Relaxed structures from a DFT study of these cases:
- the reaction C5H7O2* + H2O → Hacac + OH* at a full inhibitor layer of acetylacetone (enol) (bound by Hacac + OH* → C5H7O2* + H2O; 3.3 per nm²) on amorphous HfO2 with 6.7 OH per nm²
- H2O adsorbed on a full inhibitor layer of acetylacetone (enol) (bound by Hacac + OH* → C5H7O2* + H2O; 3.3 per nm²) on amorphous HfO2 with 6.7 OH per nm²

They can include metastable forms and reference structures, such as a clean host or a free molecule. Learned potentials proposed many of the starting structures, and made any amorphous part.

A slab (C20H40Hf28O68), relaxed in r2SCAN+rVV10 with the first 49 atoms held:
156
Lattice="11.0452 0 0 -0.3012 10.8186 0 0 0 32.5" pbc="T T F"
H 3.936 6.808 6
O 4.147 7.473 6.655
H 0.503 1.544 7.021
H 2.618 3.776 7.005
O 1.034 0.885 7.479
O 1.971 3.436 7.627
H 6.892 8.544 7.691
O 1.544 9.102 7.869
O 9.528 8.735 8.066
Hf 3.057 7.979 8.209
H 4.377 10.627 8.22
O 2.018 6.307 8.3
O 4.565 9.685 8.312
O 6.901 8.257 8.61
Hf -0.088 9.996 8.559
O 10.165 4.413 8.75
Hf 2.333 1.742 8.914
O 4.261 1.958 8.916
Hf 1.026 4.792 8.981
H 6.879 6.044 8.958
O 9.872 0.572 9.287
O 6.962 5.309 9.578
O 7.571 2.533 9.751
Hf 8.725 8.243 9.782
O 1.72 0.124 9.932
Hf 5.617 9.168 10.042
O 1.548 3.061 10.13
Hf 8.717 4.309 10.109
O 3.958 7.954 10.117
Hf 5.618 2.347 10.356
O 9.403 6.454 10.389
O 10.53 9.066 10.431
O 5.564 0.263 10.567
Hf 8.797 1.012 10.78
O 7.66 9.826 10.836
O 0.983 5.385 10.872
O 5.046 4.194 10.951
O 6.887 7.56 10.973
O 9.74 2.813 11.216
Hf 6.206 5.764 11.69
O 1.466 8.172 11.661
Hf 0.733 10.249 11.7
Hf -0.152 6.857 11.828
Hf 0.517 3.438 11.92
O 7.726 4.499 11.956
O 4.279 2.079 12.061
O 6.846 1.814 12.203
Hf 3.387 7.977 12.179
O 5.192 9.052 12.168
O 9.98 0.174 12.239
O 1.01 1.496 12.345
O 4.178 6.148 12.37
O 10.271 5.046 12.563
O 2.8 10.197 12.606
Hf 5.176 0.315 12.688
Hf 4.018 3.955 12.803
O 9.395 8.112 12.776
Hf 7.348 8.691 12.785
O 2.024 4.115 13.188
O 6.785 6.864 13.503
Hf 7.405 3.18 13.601
O 5.769 4.319 13.61
O 6.674 10.452 13.585
O 0.439 9.897 13.697
Hf 10.738 1.066 13.949
O 0.407 6.865 13.882
O -0.079 3.15 14.168
O 8.825 1.759 14.288
O 3.02 8.114 14.266
Hf 10.248 5.139 14.533
O 4.401 0.208 14.649
O 3.76 2.809 14.584
O 8.287 4.756 14.726
Hf 10.117 8.599 14.695
Hf 2.23 10.134 14.697
O 7.938 8.701 14.879
O 1.534 1.194 15.031
Hf 1.833 3.298 15.099
O 6.514 1.869 15.152
Hf 7.914 0.199 15.268
O 3.207 5.306 15.32
H 4.967 6.776 15.3
O 9.626 10.508 15.322
Hf 7.513 6.649 15.444
Hf 1.849 6.872 15.365
O 9.571 6.815 15.57
O 0.755 5.031 15.843
O 0.953 8.665 15.83
Hf 4.715 1.773 15.973
O 5.479 6.522 16.086
O 5.448 3.72 16.745
H 6.383 3.999 16.697
O 6.171 10.351 16.675
O 3.174 0.18 16.852
O 3.019 3.13 16.916
H 10.451 2.296 17.021
O 0.241 2.78 17.146
H 0.03 3.731 17.124
Hf 4.067 5.149 17.074
O 7.547 5.189 17.104
H 0.523 0.123 17.321
O 8.678 1.017 17.303
O 2.821 6.943 17.253
O 7.935 7.814 17.364
H 2.543 2.915 17.729
H 4.183 9.364 17.818
H 0.939 9.451 17.812
C 6.167 10.062 17.922
C 2.531 0.303 17.965
H 2.718 7.578 17.962
H 5.4 8.122 18.034
O 5.11 1.577 18.141
C 0.888 10.508 18.076
C 8.06 5.119 18.262
C 8.694 7.46 18.311
H 9.647 9.361 18.317
H 8.001 3.004 18.364
C 5.099 9.123 18.355
C 8.427 0.621 18.485
O 2.814 4.707 18.825
O 5.214 5.883 18.825
C 8.79 6.159 18.817
C 7.087 10.57 18.831
C 7.814 3.858 19.013
C 9.521 8.515 18.986
C 3.056 0.953 19.084
C 4.351 1.488 19.142
H 0.476 10.649 19.07
H 10.045 1.832 19.243
H 6.752 3.822 19.265
H 10.497 8.108 19.26
H 4.936 9.138 19.432
C 9.325 1.099 19.601
H 9.33 5.998 19.742
H 8.411 3.798 19.921
C 2.645 5.293 19.939
H 0.539 5.431 19.925
H 9.03 8.861 19.899
H 6.983 10.289 19.871
H 9.866 0.247 20.018
H 2.456 0.958 19.984
C 4.898 6.252 19.994
H 6.596 7.522 20.226
H 8.732 1.526 20.411
C 4.883 2.008 20.447
H 4.819 3.101 20.432
H 5.937 1.741 20.535
C 3.617 6.089 20.549
C 1.318 5.055 20.594
H 1.151 3.98 20.691
C 5.994 6.845 20.832
H 6.659 6.038 21.152
H 4.322 1.64 21.305
H 3.42 6.491 21.533
H 1.232 5.535 21.568
H 5.609 7.352 21.715

A slab (C20H40Hf28O68), relaxed in r2SCAN+rVV10 with the first 49 atoms held:
156
Lattice="11.0452 0 0 -0.3012 10.8186 0 0 0 32.5" pbc="T T F"
H 3.936 6.808 6
O 4.147 7.473 6.655
H 0.503 1.544 7.021
H 2.618 3.776 7.005
O 1.034 0.885 7.479
O 1.971 3.436 7.627
H 6.892 8.544 7.691
O 1.544 9.102 7.869
O 9.528 8.735 8.066
Hf 3.057 7.979 8.209
H 4.377 10.627 8.22
O 2.018 6.307 8.3
O 4.565 9.685 8.312
O 6.901 8.257 8.61
Hf -0.088 9.996 8.559
O 10.165 4.413 8.75
Hf 2.333 1.742 8.914
O 4.261 1.958 8.916
Hf 1.026 4.792 8.981
H 6.879 6.044 8.958
O 9.872 0.572 9.287
O 6.962 5.309 9.578
O 7.571 2.533 9.751
Hf 8.725 8.243 9.782
O 1.72 0.124 9.932
Hf 5.617 9.168 10.042
O 1.548 3.061 10.13
Hf 8.717 4.309 10.109
O 3.958 7.954 10.117
Hf 5.618 2.347 10.356
O 9.403 6.454 10.389
O 10.53 9.066 10.431
O 5.564 0.263 10.567
Hf 8.797 1.012 10.78
O 7.66 9.826 10.836
O 0.983 5.385 10.872
O 5.046 4.194 10.951
O 6.887 7.56 10.973
O 9.74 2.813 11.216
Hf 6.206 5.764 11.69
O 1.466 8.172 11.661
Hf 0.733 10.249 11.7
Hf -0.152 6.857 11.828
Hf 0.517 3.438 11.92
O 7.726 4.499 11.956
O 4.279 2.079 12.061
O 6.846 1.814 12.203
Hf 3.387 7.977 12.179
O 5.192 9.052 12.168
O 9.986 0.176 12.234
O 1.02 1.498 12.356
O 4.18 6.149 12.368
O 10.274 5.047 12.571
O 2.8 10.193 12.606
Hf 5.178 0.316 12.689
Hf 4.018 3.955 12.8
O 9.392 8.116 12.773
Hf 7.346 8.69 12.786
O 2.025 4.133 13.179
O 6.785 6.866 13.505
Hf 7.401 3.182 13.602
O 5.767 4.322 13.608
O 6.672 10.452 13.583
O 0.438 9.899 13.695
Hf 10.736 1.068 13.94
O 0.4 6.878 13.881
O -0.067 3.149 14.167
O 8.825 1.759 14.281
O 3.025 8.108 14.266
Hf 10.244 5.138 14.544
O 3.749 2.811 14.58
O 4.394 0.205 14.652
O 8.281 4.755 14.73
Hf 10.116 8.6 14.692
Hf 2.233 10.115 14.693
O 7.94 8.706 14.879
O 1.528 1.172 15.069
O 6.506 1.866 15.144
Hf 1.833 3.361 15.103
Hf 7.913 0.2 15.267
O 3.211 5.298 15.319
H 4.965 6.783 15.302
O 9.631 10.515 15.326
Hf 7.513 6.651 15.448
Hf 1.842 6.872 15.369
O 9.568 6.818 15.572
O 0.773 5.051 15.812
O 0.955 8.669 15.827
Hf 4.705 1.774 15.967
O 5.477 6.527 16.087
H 0.686 1.578 16.555
O 5.451 3.722 16.73
H 6.387 3.997 16.683
O 6.169 10.338 16.668
O 3.185 0.148 16.881
O 3.02 3.124 16.917
H 10.443 2.301 16.995
O 0.365 2.385 17.024
Hf 4.074 5.147 17.075
O 7.542 5.191 17.104
O 8.646 1.028 17.284
O 2.825 6.936 17.254
O 7.933 7.813 17.368
H 0.292 10.535 17.483
H 2.529 2.945 17.73
H 4.211 9.287 17.778
C 6.167 10.056 17.916
C 2.602 0.202 18.029
H 2.741 7.553 17.981
H 1.209 9.195 18.044
O 5.122 1.593 18.131
H 5.459 8.099 18.074
C 1.041 10.257 18.229
C 8.053 5.116 18.263
C 8.681 7.456 18.324
H 9.665 9.339 18.337
H 7.979 3.002 18.352
C 5.116 9.099 18.351
C 8.417 0.628 18.468
O 2.837 4.692 18.828
O 5.217 5.884 18.83
C 8.776 6.156 18.827
C 7.082 10.576 18.824
C 7.805 3.853 19.008
C 9.494 8.511 19.018
C 3.113 0.9 19.124
C 4.383 1.494 19.145
H 10.031 1.857 19.202
H 0.649 10.415 19.23
H 6.745 3.826 19.266
H 10.446 8.094 19.349
H 4.921 9.144 19.422
C 9.344 1.096 19.565
H 9.316 5.991 19.751
H 9.927 0.247 19.926
H 8.406 3.782 19.912
H 0.538 5.314 19.87
C 2.648 5.291 19.932
H 8.962 8.888 19.895
H 6.982 10.296 19.865
H 2.547 0.867 20.044
C 4.893 6.261 19.995
H 6.598 7.521 20.237
H 8.776 1.478 20.414
C 4.918 2.047 20.435
H 4.835 3.139 20.401
H 5.977 1.8 20.52
C 3.607 6.105 20.539
C 1.321 5.037 20.581
H 1.21 3.965 20.762
C 5.984 6.852 20.84
H 6.64 6.042 21.172
H 4.371 1.686 21.305
H 1.193 5.583 21.514
H 3.4 6.516 21.518
H 5.593 7.368 21.716

A slab (C20H38Hf28O67), relaxed in r2SCAN+rVV10 with the first 49 atoms held:
153
Lattice="11.0452 0 0 -0.3012 10.8186 0 0 0 32.5" pbc="T T F"
H 3.936 6.808 6
O 4.147 7.473 6.655
H 0.503 1.544 7.021
H 2.618 3.776 7.005
O 1.034 0.885 7.479
O 1.971 3.436 7.627
H 6.892 8.544 7.691
O 1.544 9.102 7.869
O 9.528 8.735 8.066
Hf 3.057 7.979 8.209
H 4.377 10.627 8.22
O 2.018 6.307 8.3
O 4.565 9.685 8.312
O 6.901 8.257 8.61
Hf -0.088 9.996 8.559
O 10.165 4.413 8.75
Hf 2.333 1.742 8.914
O 4.261 1.958 8.916
Hf 1.026 4.792 8.981
H 6.879 6.044 8.958
O 9.872 0.572 9.287
O 6.962 5.309 9.578
O 7.571 2.533 9.751
Hf 8.725 8.243 9.782
O 1.72 0.124 9.932
Hf 5.617 9.168 10.042
O 1.548 3.061 10.13
Hf 8.717 4.309 10.109
O 3.958 7.954 10.117
Hf 5.618 2.347 10.356
O 9.403 6.454 10.389
O 10.53 9.066 10.431
O 5.564 0.263 10.567
Hf 8.797 1.012 10.78
O 7.66 9.826 10.836
O 0.983 5.385 10.872
O 5.046 4.194 10.951
O 6.887 7.56 10.973
O 9.74 2.813 11.216
Hf 6.206 5.764 11.69
O 1.466 8.172 11.661
Hf 0.733 10.249 11.7
Hf -0.152 6.857 11.828
Hf 0.517 3.438 11.92
O 7.726 4.499 11.956
O 4.279 2.079 12.061
O 6.846 1.814 12.203
Hf 3.387 7.977 12.179
O 5.192 9.052 12.168
O 9.988 0.181 12.236
O 1.02 1.5 12.361
O 4.183 6.153 12.369
O 10.279 5.048 12.575
O 2.796 10.192 12.606
Hf 5.178 0.314 12.69
Hf 4.037 3.958 12.791
O 9.398 8.115 12.778
Hf 7.347 8.694 12.788
O 2.043 4.135 13.15
O 6.781 6.867 13.497
Hf 7.409 3.177 13.603
O 5.778 4.328 13.608
O 6.666 10.448 13.593
O 0.439 9.907 13.706
O 0.407 6.863 13.891
Hf 10.732 1.07 13.964
O -0.07 3.152 14.157
O 8.818 1.753 14.3
O 3.009 8.119 14.274
O 4.38 0.211 14.643
O 3.781 2.813 14.569
Hf 10.248 5.132 14.551
O 8.286 4.754 14.714
Hf 10.112 8.597 14.699
Hf 2.221 10.127 14.703
O 7.935 8.695 14.881
Hf 1.861 3.335 15.033
O 1.501 1.236 15.081
O 6.507 1.862 15.153
H 4.965 6.697 15.248
Hf 7.904 0.189 15.291
O 3.221 5.312 15.3
O 9.618 10.501 15.321
Hf 7.505 6.644 15.438
Hf 1.843 6.859 15.37
O 9.568 6.813 15.576
O 0.776 4.982 15.824
O 0.955 8.661 15.841
Hf 4.711 1.764 15.969
O 5.464 6.502 16.06
O 6.078 10.31 16.623
O 5.439 3.705 16.748
H 6.376 3.988 16.709
O 3.146 0.195 16.854
O 2.974 3.142 16.897
Hf 4.068 5.139 17.072
O 7.539 5.171 17.072
H 0.474 0.286 17.338
O 8.568 0.87 17.346
O 2.764 6.874 17.287
O 7.891 7.791 17.361
H 4.051 9.267 17.642
H 0.831 9.556 17.719
H 2.571 2.953 17.754
H 5.268 8.043 17.923
C 6.023 9.982 17.862
C 2.497 0.339 17.96
H 2.609 7.476 18.015
O 5.091 1.578 18.134
C 0.829 10.595 18.055
H 8.636 3.027 18.163
C 8.17 5.074 18.169
C 4.938 9.038 18.228
C 8.694 7.439 18.274
H 9.596 9.367 18.318
C 8.275 0.485 18.517
C 8.878 6.13 18.722
C 8.136 3.741 18.821
O 5.268 5.89 18.77
C 6.912 10.448 18.821
H 7.101 3.397 18.906
O 2.924 4.623 18.89
C 9.477 8.51 18.974
C 3.029 0.985 19.08
C 4.331 1.507 19.135
H 0.429 10.691 19.061
H 9.958 1.576 19.296
H 10.456 8.131 19.274
H 4.715 9.044 19.295
H 9.501 5.956 19.589
C 9.144 0.955 19.66
H 8.617 3.751 19.797
H 8.946 8.83 19.874
H 6.765 10.148 19.851
H 2.428 1.001 19.979
C 2.824 5.142 20.046
C 5.015 6.231 19.962
H 6.595 7.651 20.079
H 9.557 0.095 20.19
H 0.716 5.077 20.228
H 5.029 3.108 20.334
H 8.55 1.519 20.381
C 4.881 2.028 20.431
H 5.862 1.581 20.6
C 3.793 5.974 20.608
C 6.121 6.906 20.718
C 1.588 4.775 20.812
H 1.539 3.687 20.907
H 6.889 6.163 20.949
H 4.227 1.831 21.279
H 3.65 6.335 21.617
H 5.771 7.358 21.645
H 1.551 5.231 21.8

A slab (C15H32Hf28O66), relaxed in r2SCAN+rVV10 with the first 49 atoms held:
141
Lattice="11.0452 0 0 -0.3012 10.8186 0 0 0 32.5" pbc="T T F"
H 3.936 6.808 6
O 4.147 7.473 6.655
H 0.503 1.544 7.021
H 2.618 3.776 7.005
O 1.034 0.885 7.479
O 1.971 3.436 7.627
H 6.892 8.544 7.691
O 1.544 9.102 7.869
O 9.528 8.735 8.066
Hf 3.057 7.979 8.209
H 4.377 10.627 8.22
O 2.018 6.307 8.3
O 4.565 9.685 8.312
O 6.901 8.257 8.61
Hf -0.088 9.996 8.559
O 10.165 4.413 8.75
Hf 2.333 1.742 8.914
O 4.261 1.958 8.916
Hf 1.026 4.792 8.981
H 6.879 6.044 8.958
O 9.872 0.572 9.287
O 6.962 5.309 9.578
O 7.571 2.533 9.751
Hf 8.725 8.243 9.782
O 1.72 0.124 9.932
Hf 5.617 9.168 10.042
O 1.548 3.061 10.13
Hf 8.717 4.309 10.109
O 3.958 7.954 10.117
Hf 5.618 2.347 10.356
O 9.403 6.454 10.389
O 10.53 9.066 10.431
O 5.564 0.263 10.567
Hf 8.797 1.012 10.78
O 7.66 9.826 10.836
O 0.983 5.385 10.872
O 5.046 4.194 10.951
O 6.887 7.56 10.973
O 9.74 2.813 11.216
Hf 6.206 5.764 11.69
O 1.466 8.172 11.661
Hf 0.733 10.249 11.7
Hf -0.152 6.857 11.828
Hf 0.517 3.438 11.92
O 7.726 4.499 11.956
O 4.279 2.079 12.061
O 6.846 1.814 12.203
Hf 3.387 7.977 12.179
O 5.192 9.052 12.168
O 10 0.184 12.231
O 1.025 1.508 12.371
O 4.179 6.147 12.369
O 10.279 5.05 12.585
O 2.789 10.178 12.592
Hf 5.201 0.311 12.657
Hf 4.027 3.958 12.771
O 9.401 8.114 12.791
Hf 7.351 8.677 12.8
O 2.04 4.134 13.158
O 6.782 6.85 13.509
Hf 7.396 3.188 13.603
O 5.757 4.337 13.603
O 6.687 10.451 13.572
O 0.445 9.91 13.725
O 0.404 6.862 13.908
Hf 10.738 1.065 13.971
O -0.078 3.156 14.169
O 8.811 1.762 14.264
O 3.002 8.101 14.279
O 4.435 0.164 14.559
O 3.774 2.802 14.569
Hf 10.239 5.138 14.565
Hf 10.111 8.602 14.716
Hf 2.245 10.113 14.73
O 8.274 4.751 14.755
O 7.912 8.68 14.887
Hf 1.836 3.344 15.044
O 1.492 1.24 15.098
O 6.461 1.904 15.081
H 5.009 6.359 15.176
Hf 7.879 0.25 15.257
O 3.191 5.235 15.349
O 9.579 10.503 15.308
Hf 1.846 6.869 15.394
Hf 7.505 6.626 15.467
O 9.562 6.814 15.603
O 0.758 4.982 15.845
Hf 4.641 1.688 15.887
O 0.956 8.657 15.876
O 5.479 6.28 16.025
O 3.293 0.139 16.714
O 6.023 10.648 16.745
O 2.931 3.049 16.926
H 6.311 3.71 16.965
H 2.5 0.477 17.143
O 5.385 3.421 17.081
Hf 4.064 5.051 17.106
O 8.628 1.157 17.171
O 7.518 5.141 17.199
O 2.845 6.853 17.27
O 7.801 7.823 17.344
H 2.49 2.948 17.777
H 2.786 7.516 17.96
H 9.732 9.347 17.959
C 6.088 10.376 18.009
H 5.238 8.47 18.097
H 4.064 9.781 18.134
C 8.649 7.531 18.245
C 8.465 0.829 18.375
C 8.026 5.18 18.357
C 5.033 9.459 18.521
H 7.739 3.09 18.687
C 7.377 0.062 18.843
O 5.173 5.955 18.779
C 8.771 6.266 18.822
C 9.53 8.635 18.761
O 2.848 4.623 18.873
H 9.96 2.207 19.023
H 10.473 8.233 19.136
H 10.353 0.511 19.273
C 9.548 1.248 19.334
C 7.756 4.014 19.257
H 9.031 9.17 19.571
H 5.028 9.402 19.608
H 6.754 4.145 19.675
H 9.361 6.159 19.724
H 0.519 5.303 19.855
C 2.627 5.311 19.924
C 4.833 6.372 19.924
H 7.035 10.628 19.895
H 8.472 3.95 20.076
H 6.574 7.595 20.12
H 9.201 1.296 20.366
C 3.545 6.208 20.466
C 1.303 5.073 20.582
H 1.204 4.014 20.83
C 5.904 7.016 20.755
H 6.505 6.223 21.211
H 3.315 6.678 21.412
H 1.164 5.673 21.479
H 5.489 7.631 21.552
